Relaxed structures from a DFT study of these cases:
- a single Ir adatom on Ru(0001)
- a 2-atom Ir cluster on Ru(0001)
- a 3-atom Ir cluster on Ru(0001)
- a 4-atom Ir cluster on Ru(0001)
- a 5-atom Ir cluster on Ru(0001)
- a 6-atom Ir cluster on Ru(0001)

They can include metastable forms and reference structures, such as a clean host or a free molecule. Learned potentials proposed many of the starting structures, and made any amorphous part.

A slab (IrRu64), relaxed in r2SCAN+rVV10 with the first 32 atoms held:
65
Lattice="10.7864 0 0 5.3932 9.3413 0 0 0 24.9" pbc="T T F"
Ru 0 0 2
Ru 2.697 0 2
Ru 5.393 0 2
Ru 8.09 0 2
Ru 1.348 2.335 2
Ru 4.045 2.335 2
Ru 6.742 2.335 2
Ru 9.438 2.335 2
Ru 2.697 4.671 2
Ru 5.393 4.671 2
Ru 8.09 4.671 2
Ru 10.786 4.671 2
Ru 4.045 7.006 2
Ru 6.742 7.006 2
Ru 9.438 7.006 2
Ru 12.135 7.006 2
Ru 2.697 1.557 4.127
Ru 5.393 1.557 4.127
Ru 8.09 1.557 4.127
Ru 10.786 1.557 4.127
Ru 4.045 3.892 4.127
Ru 6.742 3.892 4.127
Ru 9.438 3.892 4.127
Ru 12.135 3.892 4.127
Ru 5.393 6.228 4.127
Ru 8.09 6.228 4.127
Ru 10.786 6.228 4.127
Ru 13.483 6.228 4.127
Ru 6.742 8.563 4.127
Ru 9.438 8.563 4.127
Ru 12.135 8.563 4.127
Ru 14.831 8.563 4.127
Ru 0.002 0.001 6.249
Ru 2.698 0.001 6.244
Ru 5.396 0.002 6.245
Ru 8.091 0.001 6.244
Ru 1.35 2.337 6.244
Ru 9.441 2.337 6.245
Ru 2.7 4.672 6.245
Ru 8.092 4.672 6.245
Ru 10.788 4.674 6.243
Ru 4.046 7.007 6.244
Ru 6.744 7.008 6.244
Ru 9.441 7.006 6.243
Ru 12.136 7.007 6.243
Ru 4.054 2.341 6.26
Ru 6.738 2.341 6.26
Ru 5.396 4.665 6.26
Ru 5.396 1.544 8.309
Ru 2.716 1.568 8.309
Ru 8.074 1.567 8.31
Ru 4.035 3.901 8.308
Ru 6.756 3.901 8.309
Ru 9.45 3.88 8.305
Ru 12.127 3.88 8.304
Ru 5.394 6.209 8.31
Ru 8.085 6.244 8.305
Ru 10.788 6.228 8.297
Ru 13.491 6.243 8.304
Ru 9.424 8.562 8.304
Ru 12.152 8.563 8.304
Ru 10.789 1.716 8.377
Ru 6.88 8.486 8.377
Ru 14.695 8.484 8.375
Ir -0.001 -0.001 10.064

A slab (IrRu64), relaxed in RPBE with the first 32 atoms held:
65
Lattice="10.9376 0 0 5.4688 9.4723 0 0 0 25.2491" pbc="T T F"
Ru 0 0 2.028
Ru 2.735 0 2.028
Ru 5.469 0 2.028
Ru 8.203 0 2.028
Ru 1.367 2.368 2.028
Ru 4.102 2.368 2.028
Ru 6.837 2.368 2.028
Ru 9.57 2.368 2.028
Ru 2.735 4.737 2.028
Ru 5.469 4.737 2.028
Ru 8.203 4.737 2.028
Ru 10.937 4.737 2.028
Ru 4.102 7.104 2.028
Ru 6.836 7.104 2.028
Ru 9.57 7.104 2.028
Ru 12.305 7.104 2.028
Ru 2.735 1.579 4.185
Ru 5.469 1.579 4.185
Ru 8.203 1.579 4.185
Ru 10.937 1.579 4.185
Ru 4.102 3.947 4.185
Ru 6.836 3.947 4.185
Ru 9.57 3.947 4.185
Ru 12.305 3.947 4.185
Ru 5.469 6.315 4.185
Ru 8.203 6.315 4.185
Ru 10.937 6.315 4.185
Ru 13.672 6.315 4.185
Ru 6.837 8.683 4.185
Ru 9.57 8.683 4.185
Ru 12.305 8.683 4.185
Ru 15.039 8.683 4.185
Ru -0.001 0 6.329
Ru 5.468 0 6.333
Ru 4.107 2.372 6.347
Ru 6.829 2.371 6.347
Ru 9.571 2.368 6.331
Ru 12.303 2.368 6.331
Ru 2.734 4.736 6.332
Ru 5.468 4.728 6.346
Ru 8.202 4.736 6.332
Ru 10.937 4.737 6.329
Ru 6.836 7.105 6.331
Ru 9.571 7.103 6.329
Ru 12.303 7.103 6.329
Ru 15.038 7.105 6.331
Ru 8.202 9.471 6.331
Ru 13.672 9.471 6.331
Ru 2.754 1.59 8.422
Ru 5.468 1.564 8.42
Ru 8.182 1.59 8.422
Ru 9.582 3.932 8.416
Ru 12.292 3.932 8.416
Ru 4.088 3.954 8.42
Ru 6.847 3.954 8.42
Ru 5.468 6.291 8.422
Ru 8.196 6.333 8.416
Ru 10.937 6.315 8.408
Ru 13.679 6.333 8.416
Ru 9.551 8.68 8.417
Ru 12.324 8.68 8.416
Ru 10.937 1.731 8.492
Ru 6.967 8.606 8.492
Ru 14.907 8.607 8.492
Ir 0 0.001 10.22

A slab (IrRu64), relaxed in PBEsol with the first 32 atoms held:
65
Lattice="10.7644 0 0 5.3822 9.3222 0 0 0 24.8492" pbc="T T F"
Ru 0 0 1.996
Ru 2.692 0 1.996
Ru 5.382 0 1.996
Ru 8.073 0 1.996
Ru 1.345 2.33 1.996
Ru 4.037 2.33 1.996
Ru 6.728 2.33 1.996
Ru 9.419 2.33 1.996
Ru 2.692 4.662 1.996
Ru 5.382 4.662 1.996
Ru 8.073 4.662 1.996
Ru 10.764 4.662 1.996
Ru 4.037 6.992 1.996
Ru 6.728 6.992 1.996
Ru 9.419 6.992 1.996
Ru 12.11 6.992 1.996
Ru 2.692 1.554 4.119
Ru 5.382 1.554 4.119
Ru 8.073 1.554 4.119
Ru 10.764 1.554 4.119
Ru 4.037 3.884 4.119
Ru 6.728 3.884 4.119
Ru 9.419 3.884 4.119
Ru 12.11 3.884 4.119
Ru 5.382 6.215 4.119
Ru 8.073 6.215 4.119
Ru 10.764 6.215 4.119
Ru 13.456 6.215 4.119
Ru 6.728 8.546 4.119
Ru 9.419 8.546 4.119
Ru 12.11 8.546 4.119
Ru 14.801 8.546 4.119
Ru -0.001 0 6.235
Ru 2.691 0 6.232
Ru 5.381 0 6.233
Ru 8.072 0 6.232
Ru 1.345 2.331 6.232
Ru 4.041 2.333 6.247
Ru 6.722 2.333 6.247
Ru 9.418 2.331 6.232
Ru 2.691 4.661 6.233
Ru 5.381 4.655 6.247
Ru 8.072 4.66 6.233
Ru 10.764 4.663 6.23
Ru 4.036 6.991 6.232
Ru 6.727 6.991 6.231
Ru 9.42 6.99 6.23
Ru 12.108 6.99 6.23
Ru 5.381 1.54 8.292
Ru 2.706 1.563 8.298
Ru 8.056 1.563 8.297
Ru 4.025 3.89 8.292
Ru 6.738 3.89 8.292
Ru 9.427 3.873 8.29
Ru 12.1 3.873 8.29
Ru 5.381 6.196 8.297
Ru 8.067 6.228 8.29
Ru 10.764 6.215 8.282
Ru 13.461 6.228 8.29
Ru 9.404 8.543 8.29
Ru 12.124 8.543 8.29
Ru 10.764 1.706 8.357
Ru 6.859 8.469 8.357
Ru 14.668 8.469 8.358
Ir 0 0 10.05

A slab (Ir2Ru64), relaxed in r2SCAN+rVV10 with the first 32 atoms held:
66
Lattice="10.7864 0 0 5.3932 9.3413 0 0 0 24.9" pbc="T T F"
Ru 0 0 2
Ru 2.697 0 2
Ru 5.393 0 2
Ru 8.09 0 2
Ru 1.348 2.335 2
Ru 4.045 2.335 2
Ru 6.742 2.335 2
Ru 9.438 2.335 2
Ru 2.697 4.671 2
Ru 5.393 4.671 2
Ru 8.09 4.671 2
Ru 10.786 4.671 2
Ru 4.045 7.006 2
Ru 6.742 7.006 2
Ru 9.438 7.006 2
Ru 12.135 7.006 2
Ru 2.697 1.557 4.127
Ru 5.393 1.557 4.127
Ru 8.09 1.557 4.127
Ru 10.786 1.557 4.127
Ru 4.045 3.892 4.127
Ru 6.742 3.892 4.127
Ru 9.438 3.892 4.127
Ru 12.135 3.892 4.127
Ru 5.393 6.228 4.127
Ru 8.09 6.228 4.127
Ru 10.786 6.228 4.127
Ru 13.483 6.228 4.127
Ru 6.742 8.563 4.127
Ru 9.438 8.563 4.127
Ru 12.135 8.563 4.127
Ru 14.831 8.563 4.127
Ru 8.09 -0.001 6.245
Ru 1.346 2.331 6.247
Ru 4.05 2.332 6.242
Ru 6.746 2.332 6.242
Ru 9.44 2.33 6.236
Ru 2.699 4.675 6.247
Ru 5.401 4.678 6.248
Ru 8.086 4.672 6.25
Ru 10.772 4.679 6.221
Ru 12.139 7.007 6.235
Ru 8.087 9.331 6.248
Ru 10.791 9.339 6.242
Ru 0.008 0.008 6.255
Ru 4.042 6.995 6.256
Ru 6.745 7.004 6.268
Ru 9.435 7.009 6.25
Ru 5.393 1.558 8.304
Ru 8.124 1.554 8.296
Ru 6.737 3.884 8.301
Ru 9.44 3.904 8.293
Ru 12.041 3.948 8.322
Ru 5.389 6.239 8.322
Ru 8.105 6.218 8.306
Ru 10.778 6.22 8.293
Ru 12.155 8.534 8.296
Ru 6.73 8.56 8.323
Ru 9.443 8.57 8.301
Ru 14.829 8.565 8.307
Ru 2.826 1.456 8.385
Ru 10.725 1.525 8.376
Ru 4.197 3.83 8.385
Ru 13.479 6.295 8.374
Ir 1.523 2.341 10.184
Ir 2.782 4.514 10.186

A slab (Ir2Ru64, net moment 1.2 μB), relaxed in r2SCAN+rVV10 with the first 32 atoms held:
66
Lattice="10.7864 0 0 5.3932 9.3413 0 0 0 24.9" pbc="T T F"
Ru 0 0 2
Ru 2.697 0 2
Ru 5.393 0 2
Ru 8.09 0 2
Ru 1.348 2.335 2
Ru 4.045 2.335 2
Ru 6.742 2.335 2
Ru 9.438 2.335 2
Ru 2.697 4.671 2
Ru 5.393 4.671 2
Ru 8.09 4.671 2
Ru 10.786 4.671 2
Ru 4.045 7.006 2
Ru 6.742 7.006 2
Ru 9.438 7.006 2
Ru 12.135 7.006 2
Ru 2.697 1.557 4.127
Ru 5.393 1.557 4.127
Ru 8.09 1.557 4.127
Ru 10.786 1.557 4.127
Ru 4.045 3.892 4.127
Ru 6.742 3.892 4.127
Ru 9.438 3.892 4.127
Ru 12.135 3.892 4.127
Ru 5.393 6.228 4.127
Ru 8.09 6.228 4.127
Ru 10.786 6.228 4.127
Ru 13.483 6.228 4.127
Ru 6.742 8.563 4.127
Ru 9.438 8.563 4.127
Ru 12.135 8.563 4.127
Ru 14.831 8.563 4.127
Ru 0.002 0.002 6.244
Ru 2.697 0.001 6.244
Ru 5.395 0.001 6.245
Ru 8.091 0.002 6.243
Ru 4.047 2.336 6.245
Ru 6.744 2.336 6.243
Ru 2.699 4.672 6.245
Ru 5.395 4.671 6.246
Ru 8.092 4.672 6.245
Ru 4.046 7.007 6.246
Ru 6.744 7.008 6.246
Ru 9.438 7.006 6.244
Ru 12.137 7.008 6.245
Ru 9.446 2.34 6.261
Ru 12.131 2.34 6.261
Ru 10.789 4.666 6.261
Ru 2.686 1.565 8.311
Ru 8.106 1.566 8.309
Ru 10.788 1.551 8.308
Ru 4.048 3.89 8.307
Ru 6.741 3.889 8.306
Ru 9.434 3.897 8.308
Ru 12.142 3.897 8.308
Ru 5.394 6.228 8.299
Ru 8.094 6.231 8.307
Ru 10.788 6.215 8.311
Ru 13.483 6.232 8.307
Ru 6.746 8.565 8.307
Ru 14.828 8.564 8.306
Ru 5.395 1.69 8.362
Ru 9.32 8.495 8.357
Ru 12.252 8.498 8.361
Ir 10.784 9.339 10.104
Ir 10.777 9.333 12.368

A slab (Ir2Ru64), relaxed in RPBE with the first 32 atoms held:
66
Lattice="10.9376 0 0 5.4688 9.4723 0 0 0 25.2491" pbc="T T F"
Ru 0 0 2.028
Ru 2.735 0 2.028
Ru 5.469 0 2.028
Ru 8.203 0 2.028
Ru 1.367 2.368 2.028
Ru 4.102 2.368 2.028
Ru 6.837 2.368 2.028
Ru 9.57 2.368 2.028
Ru 2.735 4.737 2.028
Ru 5.469 4.737 2.028
Ru 8.203 4.737 2.028
Ru 10.937 4.737 2.028
Ru 4.102 7.104 2.028
Ru 6.836 7.104 2.028
Ru 9.57 7.104 2.028
Ru 12.305 7.104 2.028
Ru 2.735 1.579 4.185
Ru 5.469 1.579 4.185
Ru 8.203 1.579 4.185
Ru 10.937 1.579 4.185
Ru 4.102 3.947 4.185
Ru 6.836 3.947 4.185
Ru 9.57 3.947 4.185
Ru 12.305 3.947 4.185
Ru 5.469 6.315 4.185
Ru 8.203 6.315 4.185
Ru 10.937 6.315 4.185
Ru 13.672 6.315 4.185
Ru 6.837 8.683 4.185
Ru 9.57 8.683 4.185
Ru 12.305 8.683 4.185
Ru 15.039 8.683 4.185
Ru 0.009 0.008 6.342
Ru 8.204 0 6.331
Ru 1.365 2.365 6.334
Ru 4.108 2.365 6.329
Ru 6.841 2.365 6.329
Ru 9.572 2.363 6.322
Ru 2.736 4.74 6.333
Ru 5.476 4.743 6.335
Ru 8.2 4.737 6.336
Ru 10.924 4.744 6.31
Ru 4.099 7.093 6.343
Ru 9.568 7.107 6.336
Ru 12.31 7.105 6.322
Ru 8.201 9.463 6.335
Ru 10.943 9.47 6.329
Ru 6.84 7.102 6.354
Ru 5.468 1.58 8.415
Ru 8.239 1.576 8.407
Ru 6.831 3.938 8.411
Ru 9.572 3.959 8.404
Ru 12.211 4.002 8.441
Ru 5.466 6.327 8.434
Ru 8.221 6.305 8.416
Ru 10.928 6.308 8.404
Ru 6.825 8.679 8.434
Ru 9.575 8.692 8.411
Ru 12.325 8.653 8.407
Ru 15.036 8.685 8.418
Ru 2.863 1.477 8.502
Ru 10.878 1.547 8.488
Ru 4.254 3.886 8.502
Ru 13.669 6.381 8.488
Ir 1.545 2.371 10.333
Ir 2.821 4.579 10.333

A slab (Ir2Ru64), relaxed in PBEsol with the first 32 atoms held:
66
Lattice="10.7644 0 0 5.3822 9.3222 0 0 0 24.8492" pbc="T T F"
Ru 0 0 1.996
Ru 2.692 0 1.996
Ru 5.382 0 1.996
Ru 8.073 0 1.996
Ru 1.345 2.33 1.996
Ru 4.037 2.33 1.996
Ru 6.728 2.33 1.996
Ru 9.419 2.33 1.996
Ru 2.692 4.662 1.996
Ru 5.382 4.662 1.996
Ru 8.073 4.662 1.996
Ru 10.764 4.662 1.996
Ru 4.037 6.992 1.996
Ru 6.728 6.992 1.996
Ru 9.419 6.992 1.996
Ru 12.11 6.992 1.996
Ru 2.692 1.554 4.119
Ru 5.382 1.554 4.119
Ru 8.073 1.554 4.119
Ru 10.764 1.554 4.119
Ru 4.037 3.884 4.119
Ru 6.728 3.884 4.119
Ru 9.419 3.884 4.119
Ru 12.11 3.884 4.119
Ru 5.382 6.215 4.119
Ru 8.073 6.215 4.119
Ru 10.764 6.215 4.119
Ru 13.456 6.215 4.119
Ru 6.728 8.546 4.119
Ru 9.419 8.546 4.119
Ru 12.11 8.546 4.119
Ru 14.801 8.546 4.119
Ru 0.008 0.007 6.243
Ru 8.074 0 6.232
Ru 1.344 2.328 6.236
Ru 4.043 2.327 6.229
Ru 6.733 2.327 6.23
Ru 9.42 2.326 6.225
Ru 2.693 4.664 6.236
Ru 5.389 4.669 6.236
Ru 8.07 4.662 6.237
Ru 10.751 4.669 6.21
Ru 4.035 6.981 6.243
Ru 9.417 6.995 6.237
Ru 12.115 6.993 6.225
Ru 8.071 9.313 6.236
Ru 10.77 9.32 6.23
Ru 6.731 6.99 6.254
Ru 5.385 1.553 8.288
Ru 8.105 1.552 8.282
Ru 6.725 3.877 8.284
Ru 9.419 3.896 8.28
Ru 12.015 3.939 8.307
Ru 5.378 6.225 8.308
Ru 8.089 6.206 8.289
Ru 10.754 6.209 8.28
Ru 6.717 8.544 8.308
Ru 12.128 8.519 8.282
Ru 14.799 8.547 8.292
Ru 9.424 8.552 8.284
Ru 2.816 1.457 8.366
Ru 10.705 1.523 8.355
Ru 4.183 3.825 8.366
Ru 13.453 6.281 8.355
Ir 1.516 2.337 10.168
Ir 2.77 4.509 10.169

A slab (Ir2Ru64, net moment 1 μB), relaxed in RPBE with the first 32 atoms held:
66
Lattice="10.9376 0 0 5.4688 9.4723 0 0 0 25.2491" pbc="T T F"
Ru 0 0 2.028
Ru 2.735 0 2.028
Ru 5.469 0 2.028
Ru 8.203 0 2.028
Ru 1.367 2.368 2.028
Ru 4.102 2.368 2.028
Ru 6.837 2.368 2.028
Ru 9.57 2.368 2.028
Ru 2.735 4.737 2.028
Ru 5.469 4.737 2.028
Ru 8.203 4.737 2.028
Ru 10.937 4.737 2.028
Ru 4.102 7.104 2.028
Ru 6.836 7.104 2.028
Ru 9.57 7.104 2.028
Ru 12.305 7.104 2.028
Ru 2.735 1.579 4.185
Ru 5.469 1.579 4.185
Ru 8.203 1.579 4.185
Ru 10.937 1.579 4.185
Ru 4.102 3.947 4.185
Ru 6.836 3.947 4.185
Ru 9.57 3.947 4.185
Ru 12.305 3.947 4.185
Ru 5.469 6.315 4.185
Ru 8.203 6.315 4.185
Ru 10.937 6.315 4.185
Ru 13.672 6.315 4.185
Ru 6.837 8.683 4.185
Ru 9.57 8.683 4.185
Ru 12.305 8.683 4.185
Ru 15.039 8.683 4.185
Ru -0.001 -0.001 6.332
Ru 5.468 0 6.326
Ru 4.103 2.368 6.333
Ru 6.834 2.368 6.334
Ru 9.576 2.371 6.348
Ru 12.298 2.371 6.347
Ru 2.734 4.736 6.332
Ru 5.468 4.735 6.332
Ru 8.202 4.736 6.332
Ru 10.937 4.729 6.347
Ru 6.837 7.105 6.332
Ru 9.57 7.106 6.333
Ru 12.304 7.105 6.332
Ru 15.038 7.105 6.332
Ru 8.204 9.471 6.333
Ru 13.67 9.471 6.333
Ru 2.717 1.588 8.421
Ru 8.219 1.588 8.422
Ru 10.937 1.571 8.419
Ru 4.106 3.942 8.419
Ru 6.831 3.941 8.419
Ru 9.563 3.95 8.419
Ru 12.311 3.95 8.419
Ru 5.468 6.315 8.41
Ru 8.205 6.322 8.419
Ru 10.937 6.295 8.421
Ru 13.669 6.322 8.418
Ru 6.843 8.682 8.419
Ru 15.032 8.681 8.419
Ru 5.468 1.696 8.478
Ru 9.468 8.626 8.479
Ru 12.407 8.624 8.48
Ir 10.94 9.467 10.284
Ir 5.477 0.006 12.558

A slab (Ir2Ru64, net moment 0.7 μB), relaxed in PBEsol with the first 32 atoms held:
66
Lattice="10.7644 0 0 5.3822 9.3222 0 0 0 24.8492" pbc="T T F"
Ru 0 0 1.996
Ru 2.692 0 1.996
Ru 5.382 0 1.996
Ru 8.073 0 1.996
Ru 1.345 2.33 1.996
Ru 4.037 2.33 1.996
Ru 6.728 2.33 1.996
Ru 9.419 2.33 1.996
Ru 2.692 4.662 1.996
Ru 5.382 4.662 1.996
Ru 8.073 4.662 1.996
Ru 10.764 4.662 1.996
Ru 4.037 6.992 1.996
Ru 6.728 6.992 1.996
Ru 9.419 6.992 1.996
Ru 12.11 6.992 1.996
Ru 2.692 1.554 4.119
Ru 5.382 1.554 4.119
Ru 8.073 1.554 4.119
Ru 10.764 1.554 4.119
Ru 4.037 3.884 4.119
Ru 6.728 3.884 4.119
Ru 9.419 3.884 4.119
Ru 12.11 3.884 4.119
Ru 5.382 6.215 4.119
Ru 8.073 6.215 4.119
Ru 10.764 6.215 4.119
Ru 13.456 6.215 4.119
Ru 6.728 8.546 4.119
Ru 9.419 8.546 4.119
Ru 12.11 8.546 4.119
Ru 14.801 8.546 4.119
Ru 0 0 6.232
Ru 2.692 0.001 6.232
Ru 5.382 0 6.235
Ru 8.073 0.001 6.232
Ru 4.036 2.33 6.232
Ru 6.728 2.33 6.232
Ru 9.423 2.333 6.248
Ru 12.105 2.333 6.248
Ru 2.691 4.661 6.232
Ru 5.382 4.66 6.232
Ru 8.073 4.662 6.232
Ru 10.764 4.656 6.248
Ru 6.729 6.992 6.233
Ru 9.42 6.992 6.232
Ru 12.109 6.992 6.232
Ru 14.8 6.992 6.233
Ru 10.764 1.548 8.291
Ru 2.679 1.56 8.297
Ru 8.085 1.56 8.297
Ru 5.382 1.675 8.346
Ru 4.038 3.883 8.291
Ru 6.726 3.883 8.291
Ru 9.413 3.888 8.291
Ru 12.115 3.888 8.291
Ru 5.382 6.215 8.283
Ru 8.074 6.217 8.291
Ru 10.764 6.202 8.297
Ru 13.455 6.217 8.291
Ru 6.73 8.545 8.291
Ru 9.315 8.485 8.346
Ru 12.214 8.485 8.345
Ru 14.799 8.545 8.291
Ir 5.384 0.001 10.117
Ir 5.391 0.005 12.329

A slab (Ir3Ru64), relaxed in r2SCAN+rVV10 with the first 32 atoms held:
67
Lattice="10.7864 0 0 5.3932 9.3413 0 0 0 24.9" pbc="T T F"
Ru 0 0 2
Ru 2.697 0 2
Ru 5.393 0 2
Ru 8.09 0 2
Ru 1.348 2.335 2
Ru 4.045 2.335 2
Ru 6.742 2.335 2
Ru 9.438 2.335 2
Ru 2.697 4.671 2
Ru 5.393 4.671 2
Ru 8.09 4.671 2
Ru 10.786 4.671 2
Ru 4.045 7.006 2
Ru 6.742 7.006 2
Ru 9.438 7.006 2
Ru 12.135 7.006 2
Ru 2.697 1.557 4.127
Ru 5.393 1.557 4.127
Ru 8.09 1.557 4.127
Ru 10.786 1.557 4.127
Ru 4.045 3.892 4.127
Ru 6.742 3.892 4.127
Ru 9.438 3.892 4.127
Ru 12.135 3.892 4.127
Ru 5.393 6.228 4.127
Ru 8.09 6.228 4.127
Ru 10.786 6.228 4.127
Ru 13.483 6.228 4.127
Ru 6.742 8.563 4.127
Ru 9.438 8.563 4.127
Ru 12.135 8.563 4.127
Ru 14.831 8.563 4.127
Ru 2.691 0.002 6.244
Ru 5.396 0.005 6.245
Ru 1.347 2.33 6.243
Ru 4.038 2.332 6.242
Ru 6.739 2.325 6.244
Ru 2.702 4.671 6.245
Ru 5.383 4.674 6.243
Ru 8.089 4.67 6.248
Ru 10.8 4.675 6.22
Ru 9.448 7.016 6.22
Ru 12.133 7.005 6.246
Ru 0.001 0 6.267
Ru 9.434 2.333 6.258
Ru 6.737 7.004 6.258
Ru 14.827 7.009 6.251
Ru 13.483 9.336 6.251
Ru 2.656 1.534 8.3
Ru 5.391 1.558 8.301
Ru 4.044 3.89 8.301
Ru 12.13 3.905 8.288
Ru 9.509 3.965 8.331
Ru 10.771 6.219 8.285
Ru 13.484 6.224 8.3
Ru 8.188 6.253 8.331
Ru 9.446 8.553 8.289
Ru 12.132 8.565 8.301
Ru 14.84 8.568 8.327
Ru 7.957 1.457 8.396
Ru 10.862 1.516 8.384
Ru 6.625 3.825 8.377
Ru 5.241 6.162 8.396
Ru 6.744 8.649 8.384
Ir 9.211 2.37 10.2
Ir 7.99 4.613 10.233
Ir 6.658 6.792 10.2

A slab (Ir3Ru64), relaxed in r2SCAN+rVV10 with the first 32 atoms held:
67
Lattice="10.7864 0 0 5.3932 9.3413 0 0 0 24.9" pbc="T T F"
Ru 0 0 2
Ru 2.697 0 2
Ru 5.393 0 2
Ru 8.09 0 2
Ru 1.348 2.335 2
Ru 4.045 2.335 2
Ru 6.742 2.335 2
Ru 9.438 2.335 2
Ru 2.697 4.671 2
Ru 5.393 4.671 2
Ru 8.09 4.671 2
Ru 10.786 4.671 2
Ru 4.045 7.006 2
Ru 6.742 7.006 2
Ru 9.438 7.006 2
Ru 12.135 7.006 2
Ru 2.697 1.557 4.127
Ru 5.393 1.557 4.127
Ru 8.09 1.557 4.127
Ru 10.786 1.557 4.127
Ru 4.045 3.892 4.127
Ru 6.742 3.892 4.127
Ru 9.438 3.892 4.127
Ru 12.135 3.892 4.127
Ru 5.393 6.228 4.127
Ru 8.09 6.228 4.127
Ru 10.786 6.228 4.127
Ru 13.483 6.228 4.127
Ru 6.742 8.563 4.127
Ru 9.438 8.563 4.127
Ru 12.135 8.563 4.127
Ru 14.831 8.563 4.127
Ru 0.004 0.004 6.249
Ru 8.086 0.002 6.238
Ru 1.355 2.325 6.249
Ru 6.743 2.336 6.246
Ru 9.436 2.335 6.243
Ru 5.392 4.667 6.237
Ru 8.088 4.669 6.243
Ru 10.784 4.67 6.237
Ru 4.059 7.015 6.227
Ru 6.747 7.008 6.249
Ru 9.433 7.017 6.249
Ru 4.039 2.343 6.254
Ru 2.704 4.668 6.251
Ru 12.136 7.013 6.251
Ru 8.084 9.338 6.271
Ru 10.79 9.332 6.254
Ru 8.082 1.541 8.301
Ru 2.699 1.558 8.325
Ru 5.392 1.556 8.302
Ru 10.779 1.566 8.299
Ru 6.724 3.893 8.301
Ru 9.424 3.884 8.31
Ru 5.397 6.24 8.296
Ru 8.094 6.217 8.299
Ru 13.601 6.295 8.327
Ru 6.727 8.555 8.305
Ru 9.44 8.565 8.325
Ru 14.844 8.559 8.297
Ru 4.12 3.849 8.384
Ru 12.011 3.785 8.363
Ru 10.631 6.174 8.363
Ru 12.134 8.649 8.384
Ir 13.372 4.626 10.164
Ir 12.041 6.932 10.164
Ir 13.061 5.983 12.075

A slab (Ir3Ru64), relaxed in RPBE with the first 32 atoms held:
67
Lattice="10.9376 0 0 5.4688 9.4723 0 0 0 25.2491" pbc="T T F"
Ru 0 0 2.028
Ru 2.735 0 2.028
Ru 5.469 0 2.028
Ru 8.203 0 2.028
Ru 1.367 2.368 2.028
Ru 4.102 2.368 2.028
Ru 6.837 2.368 2.028
Ru 9.57 2.368 2.028
Ru 2.735 4.737 2.028
Ru 5.469 4.737 2.028
Ru 8.203 4.737 2.028
Ru 10.937 4.737 2.028
Ru 4.102 7.104 2.028
Ru 6.836 7.104 2.028
Ru 9.57 7.104 2.028
Ru 12.305 7.104 2.028
Ru 2.735 1.579 4.185
Ru 5.469 1.579 4.185
Ru 8.203 1.579 4.185
Ru 10.937 1.579 4.185
Ru 4.102 3.947 4.185
Ru 6.836 3.947 4.185
Ru 9.57 3.947 4.185
Ru 12.305 3.947 4.185
Ru 5.469 6.315 4.185
Ru 8.203 6.315 4.185
Ru 10.937 6.315 4.185
Ru 13.672 6.315 4.185
Ru 6.837 8.683 4.185
Ru 9.57 8.683 4.185
Ru 12.305 8.683 4.185
Ru 15.039 8.683 4.185
Ru 2.728 0.002 6.33
Ru 5.472 0.004 6.331
Ru 1.366 2.362 6.33
Ru 4.093 2.364 6.33
Ru 6.833 2.356 6.33
Ru 9.565 2.366 6.341
Ru 2.739 4.737 6.331
Ru 5.457 4.739 6.329
Ru 8.204 4.737 6.337
Ru 10.949 4.74 6.308
Ru 6.832 7.101 6.341
Ru 9.579 7.112 6.309
Ru 12.302 7.103 6.334
Ru 15.035 7.107 6.339
Ru 13.672 9.467 6.339
Ru 0.001 0.001 6.356
Ru 2.69 1.553 8.411
Ru 5.467 1.578 8.412
Ru 4.1 3.946 8.412
Ru 12.303 3.961 8.399
Ru 10.92 6.305 8.396
Ru 13.675 6.307 8.41
Ru 9.582 8.675 8.4
Ru 12.3 8.689 8.411
Ru 15.048 8.688 8.439
Ru 8.079 1.484 8.515
Ru 10.999 1.548 8.491
Ru 6.717 3.878 8.489
Ru 9.645 4.005 8.452
Ru 5.324 6.255 8.515
Ru 8.291 6.351 8.452
Ru 6.84 8.751 8.491
Ir 9.322 2.413 10.369
Ir 8.093 4.673 10.375
Ir 6.75 6.867 10.369

A slab (Ir3Ru64), relaxed in PBEsol with the first 32 atoms held:
67
Lattice="10.7644 0 0 5.3822 9.3222 0 0 0 24.8492" pbc="T T F"
Ru 0 0 1.996
Ru 2.692 0 1.996
Ru 5.382 0 1.996
Ru 8.073 0 1.996
Ru 1.345 2.33 1.996
Ru 4.037 2.33 1.996
Ru 6.728 2.33 1.996
Ru 9.419 2.33 1.996
Ru 2.692 4.662 1.996
Ru 5.382 4.662 1.996
Ru 8.073 4.662 1.996
Ru 10.764 4.662 1.996
Ru 4.037 6.992 1.996
Ru 6.728 6.992 1.996
Ru 9.419 6.992 1.996
Ru 12.11 6.992 1.996
Ru 2.692 1.554 4.119
Ru 5.382 1.554 4.119
Ru 8.073 1.554 4.119
Ru 10.764 1.554 4.119
Ru 4.037 3.884 4.119
Ru 6.728 3.884 4.119
Ru 9.419 3.884 4.119
Ru 12.11 3.884 4.119
Ru 5.382 6.215 4.119
Ru 8.073 6.215 4.119
Ru 10.764 6.215 4.119
Ru 13.456 6.215 4.119
Ru 6.728 8.546 4.119
Ru 9.419 8.546 4.119
Ru 12.11 8.546 4.119
Ru 14.801 8.546 4.119
Ru 2.685 0.001 6.233
Ru 5.383 0.004 6.233
Ru 1.344 2.325 6.233
Ru 4.029 2.326 6.232
Ru 6.723 2.321 6.232
Ru 9.415 2.329 6.242
Ru 2.695 4.66 6.233
Ru 5.371 4.662 6.231
Ru 8.072 4.661 6.234
Ru 10.777 4.665 6.21
Ru 6.724 6.99 6.241
Ru 9.428 7.001 6.21
Ru 12.107 6.99 6.235
Ru 14.796 6.996 6.24
Ru 13.456 9.316 6.24
Ru -0.001 -0.001 6.255
Ru 2.653 1.532 8.287
Ru 5.379 1.552 8.286
Ru 4.034 3.882 8.286
Ru 9.488 3.948 8.314
Ru 12.107 3.898 8.276
Ru 8.162 6.243 8.315
Ru 10.751 6.207 8.273
Ru 13.457 6.209 8.284
Ru 9.429 8.537 8.276
Ru 12.106 8.549 8.284
Ru 14.807 8.549 8.315
Ru 7.955 1.465 8.374
Ru 10.828 1.518 8.366
Ru 6.614 3.819 8.361
Ru 5.246 6.157 8.374
Ru 6.729 8.618 8.366
Ir 9.195 2.375 10.196
Ir 7.979 4.607 10.216
Ir 6.654 6.776 10.196
